Relaxed structures: P-4m2 AlGaAs2(100) [zincblende (110)] on Pbam Ca2SnO4(101)

3 cells of AlGaAs2(100) on 1 of Ca2SnO4(101), with [011] along [10-1]; the film is strained by −1.2% and −4.7% in the plane and +2.1% along its normal. The learned potential PET-MAD placed the film on the substrate, for up to three pairs of terminations. DFT then relaxed up to 6 Å on each side of the interface, with the rest of the substrate held and the rest of the film rigid, and the same atoms of each slab alone.

The interface (18 Al, 36 As, 26 Ca, 18 Ga, 52 O and 13 Sn atoms), relaxed in r2SCAN+rVV10:
163
Lattice="6.612 0 0 0 9.6804 0 0 0 56" pbc="T T F"
O 5.605 3.101 6.834
O 1.818 4.417 6.833
Ca 2.651 6.386 7.056
Ca 3.397 2.906 7.287
Sn 6.514 4.737 7.388
O 0.427 6.706 7.495
O 4.245 0.355 7.997
O 4.538 5.499 7.987
O 1.658 1.763 8.276
Ca 5.302 7.932 8.396
Ca 6 1.692 8.635
Sn 2.438 0.045 8.848
O 2.933 7.764 8.901
O 0.106 4.415 9.425
O 0.433 9.137 9.424
O 4.084 3.009 9.592
Ca 1.092 6.633 9.858
Sn 4.742 4.872 10.025
Ca 1.826 3.113 10.219
O 5.438 6.75 10.43
O 2.655 0.42 10.85
O 2.827 5.352 10.822
O 0.004 1.847 11.028
Ca 3.619 7.895 11.281
Sn 0.641 9.668 11.479
Ca 4.364 1.798 11.618
O 1.336 7.797 11.861
O 5.097 4.365 12.096
O 5.326 9.205 12.226
O 2.471 2.97 12.482
Ca 6.111 6.599 12.672
Sn 3.155 4.84 12.871
Ca 0.199 3.082 13.07
O 3.838 6.711 13.259
O 0.983 0.475 13.516
O 1.212 5.316 13.646
O 4.97 1.871 13.903
Ca 1.997 7.922 14.092
Sn 5.653 0 14.291
Ca 2.697 1.759 14.491
O 6.336 7.81 14.68
O 3.482 4.365 14.936
O 3.711 9.205 15.067
O 0.856 2.97 15.323
Ca 4.495 6.599 15.513
Sn 1.54 4.84 15.712
Ca 5.196 3.082 15.911
O 2.223 6.711 16.1
O 5.98 0.475 16.357
O 6.209 5.316 16.487
O 3.355 1.871 16.744
Ca 0.382 7.922 16.933
Sn 4.038 0 17.132
Ca 1.082 1.759 17.331
O 4.721 7.81 17.521
O 1.867 4.365 17.777
O 2.096 9.205 17.908
O 5.853 2.97 18.164
Ca 2.88 6.599 18.354
Sn 6.536 4.84 18.553
Ca 3.58 3.082 18.752
O 0.608 6.711 18.941
O 4.365 0.475 19.198
O 4.596 5.3 19.348
O 1.753 1.885 19.578
Ca 5.345 7.902 19.786
Sn 2.433 0.002 19.932
Ca 6.076 1.798 20.17
O 3.068 7.806 20.364
O 0.282 4.345 20.609
O 0.435 9.262 20.567
O 4.265 2.963 21.041
Ca 1.271 6.517 21.19
Sn 4.959 4.841 21.42
Ca 2.01 3.063 21.581
O 5.605 6.724 21.773
O 2.648 0.463 22
O 3.062 5.395 22.279
O 0.153 1.845 22.551
Sn 0.655 9.563 22.577
Ca 3.643 7.916 22.677
Ca 4.375 1.596 23.073
O 1.4 7.813 23.111
O 5.437 9.193 23.325
O 5.398 4.455 23.441
O 2.757 3.001 23.73
Ca 6.208 6.792 24.046
Sn 3.461 4.808 24.287
Ca 0.647 2.973 24.447
O 3.847 6.846 24.858
O 1.515 4.956 25.048
As 2.825 0.601 26.088
Al 3.096 7.747 26.218
As 5.098 4.031 26.442
Al 0.807 5.183 26.639
As 0.694 7.533 26.575
Al 4.763 1.677 26.913
Ga 1.935 1.448 28.332
As 4.054 7.205 28.449
As 1.839 3.918 28.468
As 6.236 0.764 28.577
Ga 4.088 4.794 28.576
Ga 6.307 8.011 28.643
As 2.928 0.732 30.502
Al 0.819 4.733 30.545
Al 3.024 7.984 30.524
Al 5.18 1.568 30.607
As 5.161 3.971 30.589
As 0.778 7.16 30.619
As 6.256 0.736 32.609
Ga 1.9 1.538 32.61
As 1.848 3.963 32.609
Ga 4.104 4.765 32.61
As 4.052 7.189 32.609
Ga 6.308 7.992 32.61
As 2.96 0.715 34.649
Al 5.203 1.529 34.648
As 5.164 3.942 34.649
Al 0.795 4.756 34.648
As 0.756 7.169 34.649
Al 2.999 7.983 34.648
As 6.256 0.736 36.688
Ga 1.9 1.538 36.689
As 1.848 3.963 36.688
Ga 4.104 4.765 36.689
As 4.052 7.189 36.688
Ga 6.308 7.992 36.689
As 2.96 0.715 38.729
Al 5.203 1.529 38.728
As 5.164 3.942 38.729
Al 0.795 4.756 38.728
As 0.756 7.169 38.729
Al 2.999 7.983 38.728
As 6.256 0.736 40.768
Ga 1.9 1.538 40.769
As 1.848 3.963 40.768
Ga 4.104 4.765 40.769
As 4.052 7.189 40.768
Ga 6.308 7.992 40.769
As 2.96 0.715 42.808
Al 5.203 1.529 42.808
As 5.164 3.942 42.808
Al 0.795 4.756 42.808
As 0.756 7.169 42.808
Al 2.999 7.983 42.808
Ga 1.881 1.546 44.816
Ga 4.085 4.772 44.816
Ga 6.289 7.999 44.816
As 6.227 0.746 44.875
As 1.819 3.973 44.875
As 4.023 7.2 44.875
As 2.958 0.715 46.842
As 5.162 3.942 46.842
As 0.753 7.169 46.842
Al 5.213 1.519 46.996
Al 0.805 4.745 46.996
Al 3.009 7.972 46.996
Ga 1.54 1.782 48.462
Ga 3.744 5.008 48.462
Ga 5.947 8.235 48.462
As 6.091 0.832 49.192
As 1.684 4.058 49.192
As 3.888 7.285 49.192

The strained slab of P-4m2 AlGaAs2(100) [zincblende (110)] alone (18 Al, 36 As and 18 Ga atoms), relaxed in r2SCAN+rVV10:
72
Lattice="6.612 0 0 0 9.6804 0 0 0 36" pbc="T T F"
As 2.771 0.837 6.505
As 4.975 4.064 6.505
As 0.567 7.291 6.505
Al 4.853 1.771 7.191
Al 0.445 4.998 7.191
Al 2.649 8.225 7.191
Ga 1.918 1.518 8.723
Ga 4.122 4.745 8.723
Ga 6.326 7.971 8.723
As 6.257 0.724 8.842
As 1.849 3.951 8.842
As 4.053 7.178 8.842
As 2.939 0.741 10.835
As 5.143 3.968 10.835
As 0.735 7.194 10.835
Al 5.2 1.545 10.883
Al 0.792 4.771 10.883
Al 2.996 7.998 10.883
As 6.257 0.731 12.903
Ga 1.901 1.534 12.904
As 1.849 3.958 12.903
Ga 4.105 4.761 12.904
As 4.053 7.185 12.903
Ga 6.309 7.987 12.904
As 2.961 0.711 14.944
Al 5.204 1.524 14.943
As 5.165 3.937 14.944
Al 0.796 4.751 14.943
As 0.757 7.164 14.944
Al 3 7.978 14.943
As 6.257 0.731 16.983
Ga 1.901 1.534 16.984
As 1.849 3.958 16.983
Ga 4.105 4.761 16.984
As 4.053 7.185 16.983
Ga 6.309 7.987 16.984
As 2.961 0.711 19.023
Al 5.204 1.524 19.023
As 5.165 3.937 19.023
Al 0.796 4.751 19.023
As 0.757 7.164 19.023
Al 3 7.978 19.023
As 6.257 0.731 21.062
Ga 1.901 1.534 21.064
As 1.849 3.958 21.062
Ga 4.105 4.761 21.064
As 4.053 7.185 21.062
Ga 6.309 7.987 21.064
As 2.961 0.711 23.103
Al 5.204 1.524 23.102
As 5.165 3.937 23.103
Al 0.796 4.751 23.102
As 0.757 7.164 23.103
Al 3 7.978 23.102
Ga 1.882 1.541 25.11
Ga 4.086 4.768 25.11
Ga 6.29 7.994 25.11
As 6.228 0.741 25.169
As 1.82 3.968 25.169
As 4.024 7.195 25.169
As 2.959 0.71 27.137
As 5.163 3.937 27.137
As 0.755 7.164 27.137
Al 5.214 1.514 27.29
Al 0.806 4.741 27.29
Al 3.01 7.968 27.29
Ga 1.541 1.777 28.756
Ga 3.745 5.004 28.756
Ga 5.949 8.23 28.756
As 6.093 0.827 29.487
As 1.685 4.054 29.487
As 3.889 7.28 29.487

The interface (18 Al, 36 As, 26 Ca, 18 Ga, 52 O and 13 Sn atoms), relaxed in r2SCAN+rVV10:
163
Lattice="6.612 0 0 0 9.6804 0 0 0 56" pbc="T T F"
O 5.605 3.101 6.822
O 1.818 4.417 6.82
Ca 2.651 6.386 7.044
Ca 3.397 2.906 7.274
Sn 6.514 4.737 7.375
O 0.427 6.706 7.482
O 4.245 0.355 7.985
O 4.538 5.499 7.974
O 1.658 1.763 8.264
Ca 5.302 7.932 8.384
Ca 6 1.692 8.622
Sn 2.438 0.045 8.835
O 2.933 7.764 8.889
O 0.106 4.415 9.412
O 0.433 9.137 9.411
O 4.084 3.009 9.579
Ca 1.092 6.633 9.846
Sn 4.742 4.872 10.013
Ca 1.826 3.113 10.207
O 5.438 6.75 10.418
O 2.655 0.42 10.837
O 2.827 5.352 10.809
O 0.004 1.847 11.015
Ca 3.619 7.895 11.268
Sn 0.641 9.668 11.467
Ca 4.364 1.798 11.606
O 1.336 7.797 11.849
O 5.097 4.365 12.083
O 5.326 9.205 12.213
O 2.471 2.97 12.47
Ca 6.111 6.599 12.659
Sn 3.155 4.84 12.858
Ca 0.199 3.082 13.057
O 3.838 6.711 13.247
O 0.983 0.475 13.503
O 1.212 5.316 13.634
O 4.97 1.871 13.89
Ca 1.997 7.922 14.08
Sn 5.653 0 14.279
Ca 2.697 1.759 14.478
O 6.336 7.81 14.667
O 3.482 4.365 14.924
O 3.711 9.205 15.054
O 0.856 2.97 15.311
Ca 4.495 6.599 15.5
Sn 1.54 4.84 15.699
Ca 5.196 3.082 15.898
O 2.223 6.711 16.088
O 5.98 0.475 16.344
O 6.209 5.316 16.475
O 3.355 1.871 16.731
Ca 0.382 7.922 16.921
Sn 4.038 0 17.12
Ca 1.082 1.759 17.319
O 4.721 7.81 17.508
O 1.867 4.365 17.765
O 2.096 9.205 17.895
O 5.853 2.97 18.152
Ca 2.88 6.599 18.341
Sn 6.536 4.84 18.54
Ca 3.58 3.082 18.739
O 0.608 6.711 18.929
O 4.365 0.475 19.185
O 4.596 5.301 19.332
O 1.752 1.885 19.564
Ca 5.344 7.902 19.777
Sn 2.433 0.003 19.922
Ca 6.074 1.796 20.157
O 3.073 7.81 20.356
O 0.278 4.344 20.597
O 0.435 9.261 20.556
O 4.261 2.961 21.027
Ca 1.275 6.528 21.173
Sn 4.955 4.839 21.4
Ca 2.007 3.059 21.569
O 5.607 6.717 21.768
O 2.645 0.473 21.989
O 3.05 5.385 22.239
O 0.149 1.853 22.532
Sn 0.651 9.569 22.566
Ca 3.655 7.923 22.687
Ca 4.369 1.609 23.061
O 1.405 7.822 23.096
O 5.436 9.214 23.317
O 5.368 4.433 23.425
O 2.735 2.999 23.743
Ca 6.25 6.732 24.033
Sn 3.423 4.826 24.251
Ca 0.589 3.042 24.405
O 3.901 6.805 24.83
O 1.459 5.026 24.943
As 2.865 0.588 26.1
Ga 3.104 7.756 26.291
As 5.072 4.005 26.427
As 0.701 7.541 26.558
Ga 0.754 5.182 26.69
Ga 4.824 1.641 26.901
Al 1.954 1.427 28.317
As 1.853 3.893 28.462
As 4.102 7.152 28.476
As 6.262 0.747 28.597
Al 4.106 4.746 28.553
Al 6.336 8.003 28.642
As 2.925 0.722 30.494
Ga 0.828 4.704 30.543
Ga 3.037 7.967 30.526
Ga 5.181 1.552 30.619
As 5.163 3.954 30.583
As 0.791 7.133 30.617
As 6.277 0.701 32.605
Al 1.908 1.515 32.604
As 1.869 3.928 32.605
Al 4.112 4.742 32.604
As 4.073 7.155 32.605
Al 6.316 7.969 32.604
As 2.961 0.722 34.644
Ga 5.217 1.525 34.645
As 5.165 3.949 34.644
Ga 0.81 4.751 34.645
As 0.757 7.175 34.644
Ga 3.013 7.978 34.645
As 6.277 0.701 36.684
Al 1.908 1.515 36.684
As 1.869 3.928 36.684
Al 4.112 4.742 36.684
As 4.073 7.155 36.684
Al 6.316 7.969 36.684
As 2.961 0.722 38.723
Ga 5.217 1.525 38.724
As 5.165 3.949 38.723
Ga 0.81 4.751 38.724
As 0.757 7.175 38.723
Ga 3.013 7.978 38.724
As 6.277 0.701 40.764
Al 1.908 1.515 40.763
As 1.869 3.928 40.764
Al 4.112 4.742 40.763
As 4.073 7.155 40.764
Al 6.316 7.969 40.763
As 2.961 0.722 42.803
Ga 5.217 1.525 42.804
As 5.165 3.949 42.803
Ga 0.81 4.751 42.804
As 0.757 7.175 42.803
Ga 3.013 7.978 42.804
Al 1.906 1.536 44.822
Al 4.11 4.763 44.822
Al 6.314 7.99 44.822
As 6.265 0.73 44.862
As 1.857 3.956 44.862
As 4.061 7.183 44.862
As 2.962 0.718 46.855
As 5.166 3.944 46.855
As 0.758 7.171 46.855
Ga 5.232 1.512 46.977
Ga 0.824 4.738 46.977
Ga 3.028 7.965 46.977
Al 1.549 1.763 48.5
Al 3.753 4.99 48.5
Al 5.957 8.217 48.5
As 6.083 0.828 49.193
As 1.675 4.054 49.193
As 3.879 7.281 49.193

The strained slab of P-4m2 AlGaAs2(100) [zincblende (110)] alone (18 Al, 36 As and 18 Ga atoms), relaxed in r2SCAN+rVV10:
72
Lattice="6.612 0 0 0 9.6804 0 0 0 36" pbc="T T F"
As 2.814 0.816 6.51
As 5.019 4.042 6.511
As 0.611 7.269 6.51
Ga 4.885 1.757 7.228
Ga 0.478 4.985 7.228
Ga 2.682 8.212 7.228
Al 1.935 1.501 8.709
Al 4.14 4.727 8.709
Al 6.343 7.954 8.709
As 6.287 0.698 8.86
As 1.88 3.925 8.86
As 4.083 7.152 8.86
As 2.946 0.73 10.825
As 5.151 3.956 10.825
As 0.743 7.183 10.825
Ga 5.212 1.53 10.89
Ga 0.804 4.757 10.89
Ga 3.008 7.984 10.89
As 6.287 0.7 12.897
Al 1.919 1.514 12.897
As 1.879 3.927 12.897
Al 4.123 4.741 12.897
As 4.083 7.154 12.897
Al 6.327 7.968 12.897
As 2.972 0.721 14.937
Ga 5.228 1.524 14.938
As 5.176 3.948 14.937
Ga 0.82 4.75 14.938
As 0.768 7.174 14.937
Ga 3.024 7.977 14.938
As 6.287 0.7 16.977
Al 1.919 1.514 16.977
As 1.879 3.927 16.977
Al 4.123 4.741 16.977
As 4.083 7.154 16.977
Al 6.327 7.968 16.977
As 2.972 0.721 19.016
Ga 5.228 1.524 19.017
As 5.176 3.948 19.016
Ga 0.82 4.75 19.017
As 0.768 7.174 19.016
Ga 3.024 7.977 19.017
As 6.287 0.7 21.057
Al 1.919 1.514 21.056
As 1.879 3.927 21.057
Al 4.123 4.741 21.056
As 4.083 7.154 21.057
Al 6.327 7.968 21.056
As 2.972 0.721 23.096
Ga 5.228 1.524 23.097
As 5.176 3.948 23.096
Ga 0.82 4.75 23.097
As 0.768 7.174 23.096
Ga 3.024 7.977 23.097
Al 1.916 1.535 25.115
Al 4.12 4.762 25.115
Al 6.324 7.989 25.115
As 6.275 0.729 25.155
As 1.867 3.955 25.155
As 4.071 7.182 25.155
As 2.972 0.717 27.148
As 5.176 3.943 27.148
As 0.768 7.17 27.148
Ga 5.242 1.51 27.27
Ga 0.834 4.737 27.27
Ga 3.038 7.964 27.27
Al 1.559 1.762 28.793
Al 3.763 4.989 28.793
Al 5.967 8.216 28.793
As 6.093 0.827 29.486
As 1.685 4.053 29.486
As 3.889 7.28 29.486
